Relaxed surfaces of CsV4O10 (C2/m)

Miller indices refer to the conventional cell with roughly a = 11.5 Å, b = 3.7 Å, c = 10.3 Å, beta = 100.1°. A slab's termination, or an adsorbate's site, needn't be the most stable one. Unless it was free, the lattice is the bulk crystal's, which may come from another functional.

A (001) slab (4 Cs, 40 O and 16 V atoms), relaxed in r2SCAN with the first 28 atoms held:
60
Lattice="3.6705 0 0 0 11.4878 0 0 0 34.9399" pbc="T T F"
O 0 1.556 14.354
O 1.835 4.245 14.375
O 1.835 7.3 14.354
O 0 9.989 14.375
V 0 1.745 15.933
V 1.835 7.489 15.933
V 1.835 4.08 15.962
V 0 9.824 15.962
O 0 3.686 16.247
O 1.835 9.43 16.247
O 1.835 2.074 16.344
O 0 7.818 16.344
O 0 0.021 16.545
O 1.835 5.765 16.545
O 1.835 3.907 18.395
O 0 9.65 18.395
O 0 1.853 18.596
O 1.835 7.597 18.596
O 1.835 0.241 18.693
O 0 5.985 18.693
V 1.835 2.183 19.007
V 1.835 5.591 18.978
V 0 7.926 19.007
V 0 11.335 18.978
O 1.835 2.372 20.586
O 1.835 5.426 20.565
O 0 8.115 20.586
O 0 11.17 20.565
O 1.835 5.742 8.174
O 0 11.486 8.174
O 1.835 2.082 8.39
O 0 3.66 8.39
O 0 7.825 8.389
O 1.835 9.404 8.39
V 0 1.689 8.786
V 1.835 4.053 8.786
V 1.835 7.433 8.786
V 0 9.797 8.786
O 0 1.531 10.369
O 1.835 4.212 10.369
O 1.835 7.273 10.369
O 0 9.956 10.369
Cs 0 5.743 12.376
Cs 1.835 11.486 12.376
Cs 0 3.929 22.564
Cs 1.835 9.673 22.564
O 1.835 2.398 24.571
O 1.835 5.459 24.571
O 0 8.141 24.571
O 0 11.203 24.571
V 1.835 2.238 26.154
V 1.835 5.618 26.154
V 0 7.982 26.154
V 0 11.362 26.154
O 1.835 0.267 26.55
O 0 1.846 26.551
O 0 6.011 26.55
O 1.835 7.59 26.55
O 1.835 3.929 26.766
O 0 9.673 26.766

A (31-1) slab (8 Cs, 80 O and 32 V atoms, net moment 0.2 μB), relaxed in r2SCAN with the first 42 atoms held:
120
Lattice="11.0878 0 0 5.1963 14.7821 0 0 0 26.9088" pbc="T T F"
O 3.145 1.486 11.519
O 11.287 8.877 11.519
O 12.602 6.418 11.591
O 9.656 13.809 11.591
O 2.36 3.793 11.713
O 10.502 11.184 11.713
O 4.051 6.005 12.57
O 12.193 13.396 12.57
O 4.897 3.38 12.692
O 13.04 10.771 12.692
O 6.212 0.921 12.764
O 3.266 8.312 12.764
O 11.129 4.638 12.94
V 12.649 5.097 12.856
O 8.183 12.029 12.94
V 9.704 12.488 12.856
V 2.719 2.376 13.141
V 10.861 9.767 13.141
O 7.432 3.209 13.441
O 4.486 10.6 13.441
O 1.317 1.69 13.468
Cs 8.446 6.145 13.454
O 9.459 9.081 13.468
Cs 5.5 13.536 13.454
V 6.03 2.523 13.768
V 14.173 9.914 13.768
O 8.708 0.261 13.969
O 5.763 7.652 13.969
O 2.538 3.978 14.144
V 4.242 7.193 14.053
O 10.68 11.369 14.144
V 12.384 14.584 14.053
O 3.852 1.519 14.217
O 11.994 8.91 14.217
O 12.841 6.285 14.339
O 9.895 13.676 14.339
O 6.389 1.106 15.196
O 3.444 8.497 15.196
O 4.29 5.872 15.318
O 12.432 13.263 15.318
O 5.604 3.413 15.39
O 13.746 10.804 15.39
O 3.274 5.656 7.383
O 11.406 13.039 7.418
O 5.436 2.211 7.586
O 13.629 9.761 7.603
Cs 14.281 12.835 7.835
V 2.626 5.516 8.815
V 10.69 12.907 8.847
O 12.334 6.549 8.908
O 9.302 13.902 8.898
V 4.806 2.041 9.032
O 2.013 3.87 9.043
V 12.984 9.438 9.036
O 3.079 1.421 9.128
O 11.259 8.831 9.117
O 10.121 11.262 9.059
O 4.766 3.497 9.916
O 12.891 10.897 9.901
O 5.734 0.955 10.062
O 3.846 5.887 10.124
O 13.957 8.401 10.05
O 11.955 13.256 10.107
V 2.113 2.604 10.279
V 10.272 9.97 10.286
O 11.727 2.022 10.38
O 8.814 9.361 10.391
V 11.51 7.237 10.464
V 8.532 14.644 10.484
Cs 9.082 3.501 10.62
O 10.118 6.478 10.6
O 7.138 13.885 10.635
Cs 6.271 10.77 10.84
O 8.203 0.621 10.956
O 5.309 7.998 11.032
V 3.843 7.436 11.248
O 14.523 12.538 11.234
V 6.747 0.055 11.253
O 6.401 5.137 11.323
V 4.88 4.683 11.392
V 13.001 12.079 11.407
V 3.869 0.216 15.516
V 12.033 7.603 15.501
O 7.545 14.544 15.585
V 2.002 4.844 15.655
O 10.51 7.143 15.674
V 10.103 12.245 15.661
O 8.637 11.683 15.877
O 11.634 4.277 15.953
Cs 7.675 8.911 16.068
Cs 10.755 1.398 16.289
O 6.808 5.796 16.274
O 14.916 13.203 16.309
V 5.414 5.037 16.424
V 13.524 12.444 16.445
O 8.11 2.877 16.529
O 5.132 10.32 16.518
V 6.637 2.295 16.629
V 3.674 9.711 16.623
O 3.015 3.944 16.847
O 13.078 6.425 16.802
O 10.1 13.794 16.785
O 11.077 11.28 16.859
O 3.984 1.402 16.993
O 12.143 8.784 17.008
O 5.671 3.478 17.781
O 13.775 10.851 17.792
O 6.737 1.028 17.866
V 3.943 2.858 17.877
O 3.825 8.419 17.85
V 12.05 10.243 17.873
O 4.644 5.779 18.011
O 12.7 13.132 18.001
V 3.256 6.774 18.062
V 11.32 14.165 18.094
Cs 10.753 6.846 19.074
O 3.313 2.688 19.323
O 11.405 9.92 19.306
O 2.54 6.642 19.491
O 10.672 14.025 19.526
